Relaxed structures from a DFT study of the (20-21)[1-210] symmetric tilt grain boundary in hcp Ru

They can include metastable forms and reference structures, such as a clean host or a free molecule. Learned potentials proposed many of the starting structures, and made any amorphous part.

One form of the boundary (Ru44), relaxed in r2SCAN:
{"group": "Cmcm", "cell": {"a": 2.704, "b": 17.681, "c": 25.071}, "sites": [["Ru", "4c", 0, 0.0932, 0.25], ["Ru", "4c", 0, 0.465, 0.25], ["Ru", "8f", 0, 0.0001, 0.1621], ["Ru", "8f", 0, 0.0695, 0.5184], ["Ru", "8f", 0, 0.1408, 0.6969], ["Ru", "8f", 0, 0.162, 0.064], ["Ru", "8f", 0, 0.2325, 0.2031], ["Ru", "8f", 0, 0.2334, 0.6148], ["Ru", "8f", 0, 0.3027, 0.0261], ["Ru", "8f", 0, 0.3729, 0.6555], ["Ru", "8f", 0, 0.3956, 0.1096], ["Ru", "8f", 0, 0.4653, 0.5712]]}

The boundary's supercell (Ru132), relaxed in r2SCAN:
132
Lattice="8.1123 0 0 -4.0562 8.8405 0 0 0 25.0707" pbc="T T T"
Ru -2.702 5.979 0.479
Ru 0.003 5.979 0.479
Ru 2.707 5.979 0.479
Ru -1.35 8.227 0.653
Ru 1.354 8.227 0.653
Ru 4.059 8.227 0.653
Ru 0.003 1.844 1.621
Ru 2.707 1.844 1.62
Ru 5.411 1.844 1.62
Ru -1.349 4.126 1.748
Ru 1.355 4.126 1.748
Ru 4.059 4.126 1.748
Ru -1.35 6.589 2.771
Ru 1.354 6.589 2.771
Ru 4.059 6.589 2.771
Ru -2.702 8.837 2.933
Ru 0.002 8.837 2.933
Ru 2.706 8.837 2.933
Ru 1.354 2.488 3.808
Ru 4.058 2.488 3.808
Ru 6.763 2.488 3.808
Ru 0.003 4.726 3.963
Ru 2.707 4.726 3.963
Ru 5.411 4.725 3.963
Ru 0 0.616 5.139
Ru 2.704 0.616 5.139
Ru 5.408 0.616 5.139
Ru -2.704 7.19 5.138
Ru 0 7.19 5.138
Ru 2.704 7.19 5.138
Ru -0.003 4.725 6.313
Ru 2.702 4.725 6.313
Ru 5.406 4.725 6.313
Ru 1.35 2.488 6.469
Ru 4.054 2.487 6.469
Ru 6.758 2.488 6.469
Ru -2.706 8.836 7.344
Ru -0.002 8.836 7.344
Ru 2.702 8.836 7.344
Ru -1.354 6.588 7.506
Ru 1.35 6.588 7.506
Ru 4.054 6.588 7.506
Ru -1.355 4.125 8.529
Ru 1.349 4.125 8.529
Ru 4.054 4.125 8.529
Ru -0.002 1.843 8.657
Ru 2.702 1.843 8.657
Ru 5.406 1.843 8.657
Ru -1.354 8.226 9.624
Ru 1.35 8.226 9.624
Ru 4.054 8.226 9.624
Ru -2.707 5.978 9.798
Ru -0.003 5.978 9.798
Ru 2.702 5.978 9.798
Ru -0.003 3.49 10.755
Ru 2.701 3.49 10.755
Ru 5.406 3.49 10.755
Ru 1.35 1.232 10.944
Ru 4.054 1.232 10.944
Ru 6.758 1.232 10.944
Ru -2.707 7.608 11.868
Ru -0.003 7.608 11.868
Ru 2.702 7.608 11.868
Ru -1.355 5.35 12.057
Ru 1.349 5.35 12.057
Ru 4.053 5.35 12.057
Ru 1.349 2.861 13.014
Ru 4.054 2.861 13.014
Ru 6.758 2.861 13.014
Ru -0.002 0.613 13.189
Ru 2.702 0.613 13.189
Ru 5.406 0.614 13.189
Ru -1.355 6.997 14.156
Ru 1.349 6.997 14.156
Ru 4.054 6.997 14.156
Ru -0.003 4.714 14.283
Ru 2.701 4.714 14.283
Ru 5.405 4.714 14.283
Ru -0.002 2.251 15.306
Ru 2.702 2.251 15.306
Ru 5.406 2.251 15.306
Ru 1.35 0.004 15.468
Ru 4.054 0.003 15.468
Ru 6.758 0.004 15.468
Ru -2.706 6.352 16.344
Ru -0.002 6.352 16.344
Ru 2.702 6.352 16.344
Ru -1.355 4.115 16.499
Ru 1.349 4.115 16.499
Ru 4.053 4.115 16.499
Ru 1.352 1.65 17.674
Ru 4.056 1.651 17.674
Ru 6.76 1.651 17.674
Ru -1.352 8.225 17.674
Ru 1.352 8.225 17.674
Ru 4.056 8.225 17.674
Ru -1.349 4.116 18.849
Ru 1.355 4.116 18.849
Ru 4.059 4.116 18.849
Ru -2.702 6.353 19.004
Ru 0.002 6.353 19.004
Ru 2.706 6.353 19.004
Ru 1.354 0.005 19.88
Ru 4.058 0.005 19.88
Ru 6.762 0.005 19.88
Ru 0.002 2.252 20.041
Ru 2.706 2.252 20.041
Ru 5.411 2.252 20.041
Ru 0.003 4.715 21.064
Ru 2.707 4.715 21.064
Ru 5.411 4.715 21.064
Ru -1.35 6.998 21.192
Ru 1.355 6.998 21.192
Ru 4.059 6.998 21.192
Ru 0.002 0.614 22.159
Ru 2.706 0.614 22.159
Ru 5.41 0.614 22.159
Ru 1.354 2.862 22.333
Ru 4.059 2.862 22.333
Ru 6.763 2.862 22.333
Ru -1.349 5.351 23.291
Ru 1.355 5.351 23.291
Ru 4.059 5.351 23.291
Ru -2.702 7.609 23.48
Ru 0.002 7.609 23.48
Ru 2.707 7.609 23.48
Ru 1.355 1.233 24.404
Ru 4.059 1.233 24.403
Ru 6.763 1.233 24.403
Ru 0.003 3.49 24.592
Ru 2.707 3.49 24.592
Ru 5.411 3.49 24.592

The cleaved cell (Ru44), relaxed in r2SCAN:
44
Lattice="2.7041 0 0 -1.352 8.8405 0 0 0 38.0707" pbc="T T F"
Ru 0.001 0.606 7.132
Ru 0.001 7.235 7.321
Ru 0.001 4.723 8.195
Ru 1.353 2.501 8.355
Ru 0.001 8.831 9.266
Ru 1.353 6.588 9.465
Ru 1.353 4.142 10.389
Ru 0.001 1.873 10.579
Ru 1.353 8.23 11.552
Ru 0.001 5.967 11.738
Ru 0.001 3.492 12.678
Ru 1.353 1.238 12.86
Ru 0.001 7.616 13.806
Ru 1.353 5.355 13.986
Ru 1.353 2.87 14.928
Ru 0.001 0.618 15.117
Ru 1.353 7.001 16.08
Ru 0.001 4.717 16.217
Ru 0.001 2.252 17.227
Ru 1.353 0.008 17.394
Ru 0.001 6.355 18.273
Ru 1.353 4.115 18.424
Ru 1.353 1.653 19.601
Ru 1.353 8.226 19.602
Ru 1.353 4.113 20.78
Ru 0.001 6.352 20.928
Ru 1.353 0.004 21.804
Ru 0.001 2.25 21.977
Ru 0.001 4.718 22.988
Ru 1.353 6.999 23.124
Ru 0.001 0.613 24.087
Ru 1.353 2.866 24.259
Ru 1.353 5.352 25.219
Ru 0.001 7.605 25.402
Ru 1.353 1.234 26.327
Ru 0.001 3.497 26.516
Ru 0.001 5.978 27.497
Ru 1.353 8.249 27.682
Ru 0.001 1.857 28.605
Ru 1.353 4.101 28.807
Ru 1.353 6.61 29.72
Ru 0.001 8.834 29.875
Ru 1.353 2.497 30.75
Ru 0.001 4.711 30.939
